Relaxed surfaces of MnV2Al3Fe6 (Immm)

Miller indices refer to the conventional cell with roughly a = 4.0 Å, b = 12.0 Å, c = 5.7 Å. A slab's termination, or an adsorbate's site, needn't be the most stable one. Unless it was free, the lattice is the bulk crystal's, which may come from another functional.

A (010) slab (12 Al, 24 Fe, 4 Mn and 8 V atoms), relaxed in r2SCAN with the first 16 atoms held:
48
Lattice="6.9174 0 0 -2.3067 6.5216 0 0 0 24.5564" pbc="T T F"
V 3.459 0 11.272
Fe 5.765 0.815 11.271
Al 1.153 1.63 11.286
Fe 3.458 2.446 11.271
V -1.153 3.261 11.272
Fe 1.153 4.076 11.271
Al 3.458 4.891 11.286
Fe -1.154 5.707 11.271
Mn 0 0 13.271
Fe 2.305 0.814 13.271
Al 4.611 1.63 13.271
Fe 0.001 2.447 13.271
Mn 2.305 3.261 13.271
Fe 4.61 4.075 13.271
Al -0.001 4.891 13.271
Fe 2.306 5.708 13.271
Mn 3.459 0 7.239
Fe 5.748 0.788 7.231
Al 1.153 1.63 7.155
Fe 3.475 2.473 7.231
Mn -1.153 3.261 7.239
Fe 1.136 4.049 7.231
Al 3.458 4.891 7.155
Fe -1.137 5.734 7.231
V 0 0 9.254
Fe 2.282 0.813 9.263
Al 4.611 1.63 9.295
Fe 0.024 2.448 9.263
V 2.305 3.261 9.254
Fe 4.587 4.073 9.263
Al -0.001 4.891 9.295
Fe 2.329 5.709 9.263
Al 1.153 1.63 15.242
Al 3.458 4.891 15.242
V 3.459 0 15.299
Fe 5.759 0.82 15.303
Fe 3.464 2.441 15.303
V -1.153 3.261 15.299
Fe 1.147 4.081 15.303
Fe -1.148 5.701 15.303
V 0 0 17.168
V 2.305 3.261 17.168
Fe 2.278 0.802 17.352
Al 4.611 1.63 17.405
Fe 0.027 2.459 17.352
Fe 4.584 4.063 17.352
Al -0.001 4.891 17.405
Fe 2.333 5.72 17.352

A (100) slab (36 Al, 72 Fe, 12 Mn and 24 V atoms), relaxed in r2SCAN:
144
Lattice="11.2967 0 0 0 11.9811 0 0 0 24.5472" pbc="T T F"
Mn 2.819 5.991 6.706
Mn 8.468 5.991 6.706
Al 0.006 5.991 6.912
Al 5.654 5.991 6.912
Al 5.64 1.987 7.025
Al 11.288 1.987 7.025
Al 5.64 9.994 7.025
Al 11.288 9.994 7.025
Fe 1.469 0 7.172
Fe 4.222 0 7.246
Fe 7.117 0 7.172
Fe 9.87 0 7.246
Fe 1.437 3.974 7.212
Fe 4.21 3.992 7.21
Fe 7.086 3.974 7.212
Fe 9.859 3.992 7.21
Fe 1.437 8.007 7.212
Fe 4.21 7.989 7.21
Fe 7.086 8.007 7.212
Fe 9.859 7.989 7.21
V 2.828 2.001 7.312
V 8.476 2.001 7.312
V 2.828 9.98 7.312
V 8.476 9.98 7.312
Fe 1.417 5.991 9.046
Fe 4.221 5.991 9.045
Fe 7.065 5.991 9.046
Fe 9.87 5.991 9.045
Fe 1.378 1.983 9.207
Fe 4.229 2.021 9.208
Fe 7.026 1.983 9.207
Fe 9.877 2.021 9.208
V 5.645 3.974 9.219
V 11.294 3.974 9.219
V 5.645 8.007 9.219
V 11.294 8.007 9.219
Fe 1.378 9.998 9.207
Fe 4.229 9.96 9.208
Fe 7.026 9.998 9.207
Fe 9.877 9.96 9.208
Al 2.819 0 9.331
Mn 5.639 0 9.293
Al 8.468 0 9.331
Mn 11.287 0 9.293
Al 2.817 3.999 9.299
Al 8.466 3.999 9.299
Al 2.817 7.982 9.299
Al 8.466 7.982 9.299
Mn 2.82 5.991 11.166
Al 5.642 5.991 11.177
Mn 8.468 5.991 11.166
Al 11.291 5.991 11.177
Fe 4.245 0 11.343
Fe 9.894 0 11.343
V 2.827 2.022 11.273
Al 5.646 1.976 11.28
V 8.475 2.022 11.273
Al 11.295 1.976 11.28
Fe 1.394 3.974 11.253
Fe 4.244 3.979 11.261
Fe 7.043 3.974 11.253
Fe 9.892 3.979 11.261
Fe 1.394 8.007 11.253
Fe 4.244 8.002 11.261
Fe 7.043 8.007 11.253
Fe 9.892 8.002 11.261
V 2.827 9.96 11.273
Al 5.646 10.006 11.28
V 8.475 9.96 11.273
Al 11.295 10.006 11.28
Fe 1.418 0 11.369
Fe 7.067 0 11.369
Fe 1.406 5.991 13.179
Fe 4.227 5.991 13.204
Fe 7.054 5.991 13.179
Fe 9.875 5.991 13.204
Fe 1.43 2.017 13.294
Fe 4.228 2.012 13.286
Fe 7.078 2.017 13.294
Fe 9.877 2.012 13.286
Al 2.826 4.015 13.267
V 5.645 3.969 13.274
Al 8.474 4.015 13.267
V 11.294 3.969 13.274
Al 2.826 7.966 13.267
V 5.645 8.012 13.274
Al 8.474 7.966 13.267
V 11.294 8.012 13.274
Fe 1.43 9.964 13.294
Fe 4.228 9.969 13.286
Fe 7.078 9.964 13.294
Fe 9.877 9.969 13.286
Mn 0.004 0 13.381
Al 2.83 0 13.371
Mn 5.652 0 13.381
Al 8.478 0 13.371
Al 0.007 1.991 15.248
Al 5.655 1.991 15.248
Al 0.005 5.991 15.216
Al 5.653 5.991 15.216
Al 0.007 9.99 15.248
Al 5.655 9.99 15.248
V 2.827 2.016 15.328
V 8.475 2.016 15.328
Fe 1.446 4.007 15.34
Fe 4.243 3.97 15.339
Fe 7.095 4.007 15.34
Fe 9.891 3.97 15.339
Mn 2.834 5.991 15.254
Mn 8.482 5.991 15.254
Fe 1.446 7.974 15.34
Fe 4.243 8.012 15.339
Fe 7.095 7.974 15.34
Fe 9.891 8.012 15.339
V 2.827 9.965 15.328
V 8.475 9.965 15.328
Fe 1.407 0 15.502
Fe 4.251 0 15.502
Fe 7.056 0 15.502
Fe 9.899 0 15.502
V 5.644 3.989 17.235
V 11.293 3.989 17.235
V 5.644 7.992 17.235
V 11.293 7.992 17.235
Fe 1.387 2.016 17.335
Fe 4.262 1.998 17.338
Fe 7.035 2.016 17.335
Fe 9.91 1.998 17.338
Fe 4.25 5.991 17.301
Fe 9.898 5.991 17.301
Fe 1.387 9.965 17.335
Fe 4.262 9.983 17.338
Fe 7.035 9.965 17.335
Fe 9.91 9.983 17.338
Fe 1.355 5.991 17.376
Fe 7.003 5.991 17.376
Al 2.833 4.003 17.522
Al 8.481 4.003 17.522
Al 2.833 7.978 17.522
Al 8.481 7.978 17.522
Al 2.818 0 17.635
Al 8.466 0 17.635
Mn 0.005 0 17.841
Mn 5.653 0 17.841

A (100) slab (36 Al, 72 Fe, 12 Mn and 24 V atoms), relaxed in r2SCAN:
144
Lattice="11.2967 0 0 0 11.9811 0 0 0 24.5472" pbc="T T F"
Mn 2.817 5.991 6.576
Mn 8.465 5.991 6.576
Al 0.005 5.991 6.892
Al 5.654 5.991 6.892
Al 5.64 1.999 7.018
Al 11.288 1.999 7.018
Al 5.64 9.982 7.018
Al 11.288 9.982 7.018
Fe 1.464 0 7.168
Fe 4.227 0 7.245
Fe 7.112 0 7.168
Fe 9.875 0 7.245
Fe 1.447 3.989 7.219
Fe 4.198 4.007 7.22
Fe 7.095 3.989 7.219
Fe 9.847 4.007 7.22
Fe 1.447 7.992 7.219
Fe 4.198 7.974 7.22
Fe 7.095 7.992 7.219
Fe 9.847 7.974 7.22
V 2.829 2 7.309
V 8.477 2 7.309
V 2.829 9.981 7.309
V 8.477 9.981 7.309
Fe 1.425 5.991 9.024
Fe 4.213 5.991 9.025
Fe 7.074 5.991 9.024
Fe 9.862 5.991 9.025
Fe 1.379 1.984 9.204
Fe 4.23 2.022 9.205
Fe 7.027 1.984 9.204
Fe 9.879 2.022 9.205
V 5.645 3.972 9.221
V 11.293 3.972 9.221
V 5.645 8.009 9.221
V 11.293 8.009 9.221
Fe 1.379 9.997 9.204
Fe 4.23 9.959 9.205
Fe 7.027 9.997 9.204
Fe 9.879 9.959 9.205
Al 2.819 0 9.327
Mn 5.639 0 9.29
Al 8.467 0 9.327
Mn 11.287 0 9.29
Al 2.816 3.991 9.306
Al 8.465 3.991 9.306
Al 2.816 7.99 9.306
Al 8.465 7.99 9.306
Mn 2.82 5.991 11.162
Al 5.642 5.991 11.167
Mn 8.468 5.991 11.162
Al 11.29 5.991 11.167
Fe 4.244 0 11.344
Fe 9.892 0 11.344
V 2.826 2.021 11.272
Al 5.647 1.974 11.28
V 8.474 2.021 11.272
Al 11.295 1.974 11.28
Fe 1.392 3.975 11.253
Fe 4.246 3.978 11.261
Fe 7.04 3.975 11.253
Fe 9.894 3.978 11.261
Fe 1.392 8.006 11.253
Fe 4.246 8.003 11.261
Fe 7.04 8.006 11.253
Fe 9.894 8.003 11.261
V 2.826 9.96 11.272
Al 5.647 10.007 11.28
V 8.474 9.96 11.272
Al 11.295 10.007 11.28
Fe 1.42 0 11.37
Fe 7.069 0 11.37
Fe 1.404 5.991 13.177
Fe 4.229 5.991 13.203
Fe 7.052 5.991 13.177
Fe 9.877 5.991 13.203
Fe 1.432 2.015 13.294
Fe 4.227 2.013 13.286
Fe 7.08 2.015 13.294
Fe 9.875 2.013 13.286
Al 2.825 4.017 13.267
V 5.646 3.97 13.275
Al 8.473 4.017 13.267
V 11.294 3.97 13.275
Al 2.825 7.964 13.267
V 5.646 8.011 13.275
Al 8.473 7.964 13.267
V 11.294 8.011 13.275
Fe 1.432 9.966 13.294
Fe 4.227 9.969 13.286
Fe 7.08 9.966 13.294
Fe 9.875 9.969 13.286
Mn 0.004 0 13.385
Al 2.831 0 13.38
Mn 5.652 0 13.385
Al 8.479 0 13.38
Al 0.007 2 15.241
Al 5.656 2 15.241
Al 0.005 5.991 15.22
Al 5.653 5.991 15.22
Al 0.007 9.982 15.241
Al 5.656 9.982 15.241
V 2.827 2.018 15.326
V 8.476 2.018 15.326
Fe 1.445 4.006 15.344
Fe 4.242 3.969 15.343
Fe 7.094 4.006 15.344
Fe 9.89 3.969 15.343
Mn 2.833 5.991 15.257
Mn 8.482 5.991 15.257
Fe 1.445 7.975 15.344
Fe 4.242 8.012 15.343
Fe 7.094 7.975 15.344
Fe 9.89 8.012 15.343
V 2.827 9.963 15.326
V 8.476 9.963 15.326
Fe 1.399 0 15.523
Fe 4.259 0 15.522
Fe 7.047 0 15.523
Fe 9.907 0 15.522
V 5.643 3.99 17.238
V 11.292 3.99 17.238
V 5.643 7.991 17.238
V 11.292 7.991 17.238
Fe 1.377 2.001 17.329
Fe 4.274 1.983 17.328
Fe 7.025 2.001 17.329
Fe 9.922 1.983 17.328
Fe 4.245 5.991 17.302
Fe 9.894 5.991 17.302
Fe 1.377 9.98 17.329
Fe 4.274 9.998 17.328
Fe 7.025 9.98 17.329
Fe 9.922 9.998 17.328
Fe 1.36 5.991 17.379
Fe 7.009 5.991 17.379
Al 2.832 3.992 17.529
Al 8.481 3.992 17.529
Al 2.832 7.989 17.529
Al 8.481 7.989 17.529
Al 2.819 0 17.656
Al 8.467 0 17.656
Mn 0.007 0 17.971
Mn 5.656 0 17.971

A (132) slab (36 Al, 72 Fe, 12 Mn and 24 V atoms), relaxed in r2SCAN:
144
Lattice="6.9173 0 0 0.0011 19.5645 0 0 0 24.5567" pbc="T T F"
Al 4.61 1.596 7.1
Al 0.016 4.903 7.097
Fe 2.4 5.703 7.119
Al 2.287 8.147 7.061
Fe 4.589 8.941 7.131
Al 4.611 11.379 7.1
Al 0.017 14.685 7.097
Fe 2.401 15.485 7.119
Al 2.288 17.929 7.061
Fe 4.59 18.723 7.131
Fe 2.213 0.824 7.155
Mn 2.277 3.276 7.195
Fe 4.612 4.062 7.186
Fe 0.011 7.333 7.23
Fe 2.213 10.606 7.155
Mn 2.277 13.058 7.195
Fe 4.612 13.844 7.186
Fe 0.011 17.115 7.23
Fe 6.915 2.424 7.253
V 4.659 6.492 7.332
V 0.007 9.762 7.305
Fe 6.915 12.206 7.253
V 4.66 16.274 7.332
V 0.008 19.544 7.305
V 3.463 0.006 9.222
Fe 3.469 2.443 9.2
Fe 1.118 4.087 9.238
Fe 5.752 5.692 9.228
Mn 1.174 6.5 9.219
Fe 3.457 7.352 9.208
Fe 1.161 8.973 9.199
V 3.464 9.788 9.222
Fe 3.469 12.226 9.2
Fe 1.119 13.87 9.238
Fe 5.752 15.475 9.228
Mn 1.174 16.282 9.219
Fe 3.457 17.134 9.208
Fe 1.162 18.755 9.199
Fe 5.743 0.826 9.252
Al 1.143 1.64 9.307
V 5.757 3.276 9.257
Al 3.424 4.897 9.289
Al 5.766 8.161 9.273
Fe 5.743 10.608 9.252
Al 1.144 11.422 9.307
V 5.758 13.059 9.257
Al 3.425 14.679 9.289
Al 5.766 17.943 9.273
Fe 0.011 7.31 11.248
Fe 0.012 17.092 11.248
Fe 2.319 0.818 11.274
Al 4.612 1.64 11.281
Fe 6.915 2.433 11.284
V 2.31 3.266 11.268
Fe 4.609 4.08 11.273
Al 6.917 4.878 11.276
Fe 2.311 5.698 11.302
V 4.598 6.522 11.274
Al 2.292 8.16 11.259
Fe 4.614 8.972 11.26
Mn 0.009 9.766 11.263
Fe 2.32 10.601 11.274
Al 4.612 11.423 11.281
Fe 6.916 12.215 11.284
V 2.31 13.048 11.268
Fe 4.609 13.862 11.273
Al 6.917 14.661 11.276
Fe 2.311 15.48 11.302
V 4.599 16.305 11.274
Al 2.292 17.942 11.259
Fe 4.615 18.755 11.26
Mn 0.01 19.549 11.263
Fe 5.766 0.828 13.273
Al 1.153 1.62 13.276
Fe 3.445 2.442 13.283
Mn 5.756 3.277 13.294
Fe 1.151 4.071 13.297
Al 3.474 4.883 13.297
Fe 5.754 5.733 13.309
V 1.167 6.521 13.283
Fe 3.455 7.345 13.254
Al 5.766 8.165 13.281
Fe 1.157 8.963 13.284
V 3.455 9.777 13.288
Fe 5.767 10.61 13.273
Al 1.154 11.403 13.276
Fe 3.446 12.225 13.283
Mn 5.756 13.059 13.294
Fe 1.152 13.853 13.297
Al 3.474 14.665 13.297
Fe 5.755 15.515 13.309
V 1.167 16.303 13.283
Fe 3.455 17.127 13.254
Al 5.766 17.947 13.281
Fe 1.157 18.746 13.284
V 3.456 19.56 13.288
Al 4.621 1.621 15.249
Al 4.622 11.403 15.249
Fe 0.022 2.435 15.305
V 2.302 3.255 15.334
Al 0 4.882 15.283
Fe 2.309 5.691 15.349
Mn 4.591 6.543 15.338
Fe 0.013 7.351 15.329
Al 2.341 8.146 15.268
Fe 4.647 8.956 15.319
V 0.008 9.767 15.3
Fe 0.023 12.217 15.305
V 2.302 13.038 15.334
Al 0 14.665 15.283
Fe 2.309 15.473 15.349
Mn 4.592 16.326 15.338
Fe 0.014 17.133 15.329
Al 2.342 17.928 15.268
Fe 4.648 18.738 15.319
V 0.008 19.549 15.3
Fe 2.296 0.817 15.356
Fe 4.604 4.07 15.358
Fe 2.296 10.6 15.356
Fe 4.605 13.853 15.358
V 1.106 6.551 17.225
V 1.107 16.333 17.225
Fe 5.767 0.837 17.304
V 5.758 3.281 17.252
Fe 5.754 5.71 17.327
Fe 5.768 10.619 17.304
V 5.758 13.064 17.252
Fe 5.755 15.493 17.327
Fe 3.552 2.437 17.401
Fe 1.176 4.102 17.426
Fe 3.365 7.34 17.437
Fe 1.154 8.981 17.37
Mn 3.489 9.767 17.362
Fe 3.552 12.219 17.401
Fe 1.176 13.884 17.426
Fe 3.366 17.123 17.437
Fe 1.154 18.763 17.37
Mn 3.489 19.55 17.362
Al 1.155 1.665 17.457
Al 3.478 4.896 17.496
Al 5.749 8.14 17.46
Al 1.155 11.447 17.457
Al 3.479 14.678 17.496
Al 5.749 17.922 17.46

A (110) slab (18 Al, 36 Fe, 6 Mn and 12 V atoms), relaxed in r2SCAN with the first 32 atoms held:
72
Lattice="6.9173 0 0 -2.3051 10.3123 0 0 0 25.2938" pbc="T T F"
Mn 5.765 0.515 10.437
Al 0 3.094 10.437
Mn 1.153 5.672 10.437
Al 2.306 8.25 10.437
Fe 1.155 1.03 11.069
Fe 2.308 3.609 11.069
Fe 3.461 6.186 11.069
Fe 4.614 8.765 11.069
Al 3.469 1.542 11.703
V 4.611 4.125 11.699
Al -1.142 6.698 11.703
V 0 9.281 11.699
Fe 5.765 2.062 12.329
Fe 0 4.641 12.333
Fe 1.154 7.218 12.329
Fe 2.306 9.797 12.333
Al 6.907 0.005 12.959
V 1.154 2.577 12.963
Al 2.296 5.161 12.959
V 3.46 7.734 12.963
Fe 2.304 0.517 13.593
Fe 3.457 3.094 13.593
Fe 4.61 5.673 13.593
Fe -1.154 8.25 13.593
Mn 4.612 1.031 14.225
Al 5.765 3.609 14.225
Mn 0.001 6.187 14.225
Al 1.154 8.765 14.225
Fe 0.002 1.545 14.857
Fe 1.155 4.124 14.858
Fe 2.308 6.701 14.857
Fe 3.462 9.281 14.858
Fe 1.985 0.625 7.143
Fe 3.18 3.321 7.123
Fe 4.291 5.781 7.143
Fe -1.431 8.477 7.123
Al 4.472 1.104 7.633
Al -0.139 6.26 7.633
V 5.579 3.702 7.9
V 0.968 8.858 7.9
Fe -0.031 1.592 8.316
Fe 2.275 6.748 8.316
Fe 1.047 4.152 8.354
Fe 3.353 9.308 8.354
V 2.255 2.074 9.167
Al 3.371 4.678 9.213
V 4.561 7.23 9.167
Al -1.24 9.835 9.213
Fe 3.43 0.01 9.701
Fe 4.6 2.575 9.709
Fe 5.736 5.166 9.701
Fe -0.011 7.731 9.709
Al 2.331 2.059 15.492
V 3.46 4.643 15.507
Al 4.637 7.215 15.492
V -1.151 9.799 15.507
Fe 4.644 2.567 16.11
Fe 0.033 7.724 16.11
Fe -1.142 5.139 16.189
Fe 1.164 10.295 16.189
V 0.033 3.104 16.663
V 2.339 8.26 16.663
Al 5.764 0.543 16.827
Al 1.152 5.699 16.827
Fe 2.315 3.66 17.437
Fe 4.621 8.816 17.437
Fe 1.215 0.994 17.467
Fe 3.521 6.15 17.467
Al 4.639 4.061 18.046
Al 0.027 9.217 18.046
Mn 3.546 1.597 18.134
Mn -1.065 6.753 18.134

A (130) slab (24 Al, 48 Fe, 8 Mn and 16 V atoms), relaxed in r2SCAN with the first 48 atoms held:
96
Lattice="8.93 0 0 -3.5725 10.7169 0 0 0 24.454" pbc="T T F"
Mn 0 0 10.113
Al 2.671 0.89 10.121
V 5.357 1.786 10.113
Al -0.893 2.679 10.113
V 1.787 3.573 10.112
Al 4.473 4.468 10.104
Mn -1.786 5.358 10.113
Al 0.884 6.249 10.121
V 3.571 7.144 10.113
Al -2.679 8.038 10.113
V 0 8.931 10.112
Al 2.687 9.827 10.104
Fe 4.466 0.001 11.523
Fe 7.143 0.892 11.526
Fe 0.894 1.786 11.526
Fe 3.574 2.679 11.523
Fe 6.249 3.572 11.526
Fe -0.002 4.465 11.523
Fe 2.68 5.359 11.523
Fe 5.356 6.25 11.526
Fe -0.892 7.145 11.526
Fe 1.787 8.038 11.523
Fe 4.463 8.931 11.526
Fe -1.788 9.824 11.523
Al 0.008 0.003 12.928
Mn 2.679 0.893 12.936
Al 5.35 1.783 12.945
V 8.036 2.679 12.937
Al 1.786 3.572 12.936
V 4.465 4.466 12.936
Al -1.778 5.361 12.928
Mn 0.893 6.252 12.936
Al 3.563 7.142 12.945
V 6.25 8.037 12.937
Al -0.001 8.931 12.936
V 2.679 9.824 12.936
Fe 4.464 0 14.347
Fe 7.145 0.894 14.347
Fe 3.573 2.68 14.35
Fe 6.252 3.572 14.347
Fe -0.002 4.465 14.35
Fe 2.677 5.358 14.347
Fe 5.359 6.253 14.347
Fe 1.787 8.038 14.35
Fe 4.466 8.931 14.347
Fe -1.789 9.824 14.35
Fe 0.892 1.785 14.35
Fe -0.895 7.144 14.35
Mn 4.448 4.489 7.122
Mn 2.662 9.848 7.122
Al 8.92 0.007 7.238
Al 5.336 1.781 7.243
Al 1.799 3.579 7.235
Al 7.133 5.365 7.238
Al 3.55 7.14 7.243
Al 0.012 8.937 7.235
V 7.958 2.675 7.32
V 6.172 8.034 7.32
V 2.658 0.916 7.378
V 0.872 6.274 7.378
Fe 4.463 0.002 8.644
Fe 7.176 0.923 8.639
Fe 0.921 1.783 8.625
Fe 3.567 2.659 8.64
Fe 6.255 3.571 8.617
Fe 0.004 4.455 8.601
Fe 2.677 5.361 8.644
Fe 5.39 6.282 8.639
Fe -0.866 7.142 8.625
Fe 1.781 8.018 8.64
Fe 4.469 8.93 8.617
Fe -1.782 9.813 8.601
V 8.921 0.01 15.727
Al 2.679 0.879 15.706
V 7.134 5.368 15.727
Al 0.893 6.238 15.706
Al -0.88 2.692 15.829
V 1.801 3.556 15.778
Al -2.666 8.051 15.829
V 0.014 8.914 15.778
Mn 5.398 1.805 15.909
Al 4.451 4.42 15.85
Mn 3.612 7.163 15.909
Al 2.665 9.779 15.85
Fe 4.336 0.011 17.405
Fe 0.943 1.662 17.394
Fe 6.366 3.8 17.408
Fe 0.057 4.575 17.437
Fe 2.55 5.37 17.405
Fe -0.844 7.02 17.394
Fe 4.58 9.158 17.408
Fe -1.729 9.933 17.437
Fe 7.214 0.817 17.474
Fe 3.38 2.494 17.499
Fe 5.428 6.175 17.474
Fe 1.594 7.853 17.499

A (001) slab (24 Al, 48 Fe, 8 Mn and 16 V atoms), relaxed in r2SCAN with the first 48 atoms held:
96
Lattice="7.9869 0 0 0 11.9811 0 0 0 24.4452" pbc="T T F"
Fe 1.999 0 10.105
Fe 5.992 0 10.105
Fe 0 1.999 10.104
Fe 3.994 1.999 10.104
Fe 1.996 3.991 10.105
Fe 5.99 3.991 10.105
Fe 3.992 5.991 10.105
Fe 7.985 5.991 10.105
Fe 1.996 7.99 10.105
Fe 5.99 7.99 10.105
Fe 0 9.982 10.104
Fe 3.994 9.982 10.104
Al 0 0 11.517
Al 3.994 0 11.517
V 1.997 1.998 11.517
V 5.99 1.998 11.517
Al 0 4.006 11.517
Al 3.994 4.006 11.517
Mn 1.997 5.991 11.517
Mn 5.99 5.991 11.517
Al 0 7.975 11.517
Al 3.994 7.975 11.517
V 1.997 9.983 11.517
V 5.99 9.983 11.517
Fe 1.995 0 12.929
Fe 5.988 0 12.929
Fe 0 1.999 12.93
Fe 3.993 1.999 12.93
Fe 1.997 3.991 12.928
Fe 5.991 3.991 12.928
Fe 0.002 5.991 12.929
Fe 3.995 5.991 12.929
Fe 1.997 7.99 12.928
Fe 5.991 7.99 12.928
Fe 0 9.982 12.93
Fe 3.993 9.982 12.93
Mn 0 0 14.341
Mn 3.994 0 14.341
Al 1.997 1.985 14.341
Al 5.99 1.985 14.341
V 0 3.992 14.341
V 3.994 3.992 14.341
Al 1.997 5.991 14.341
Al 5.99 5.991 14.341
V 0 7.989 14.341
V 3.994 7.989 14.341
Al 1.997 9.996 14.341
Al 5.99 9.996 14.341
Fe 1.78 0 7.025
Fe 5.773 0 7.025
Fe 0.007 2.166 6.981
Fe 4.001 2.166 6.981
Fe 2.005 4.041 7.044
Fe 5.999 4.041 7.044
Fe 0.125 5.991 7.034
Fe 4.118 5.991 7.034
Fe 2.005 7.94 7.044
Fe 5.999 7.94 7.044
Fe 0.007 9.816 6.981
Fe 4.001 9.816 6.981
Mn 3.905 0 8.571
Mn 7.898 0 8.571
Al 2.007 2.001 8.619
Al 6 2.001 8.619
Al 2.007 9.98 8.619
Al 6 9.98 8.619
V 0.026 3.985 8.672
V 4.019 3.985 8.672
Al 2.047 5.991 8.667
Al 6.04 5.991 8.667
V 0.026 7.996 8.672
V 4.019 7.996 8.672
Fe 0.031 1.993 15.846
Fe 4.025 1.993 15.846
Fe 2.009 3.958 15.819
Fe 6.003 3.958 15.819
Fe 0.027 5.991 15.795
Fe 4.021 5.991 15.795
Fe 2.009 8.023 15.819
Fe 6.003 8.023 15.819
Fe 0.031 9.988 15.846
Fe 4.025 9.988 15.846
Fe 2.014 0 15.873
Fe 6.007 0 15.873
V 1.884 2.017 17.158
V 5.878 2.017 17.158
Al 3.982 4.036 17.206
Al 7.975 4.036 17.206
Al 3.982 7.945 17.206
Al 7.975 7.945 17.206
V 1.884 9.965 17.158
V 5.878 9.965 17.158
Al 3.962 0 17.292
Al 7.956 0 17.292
Mn 2.027 5.991 17.256
Mn 6.021 5.991 17.256
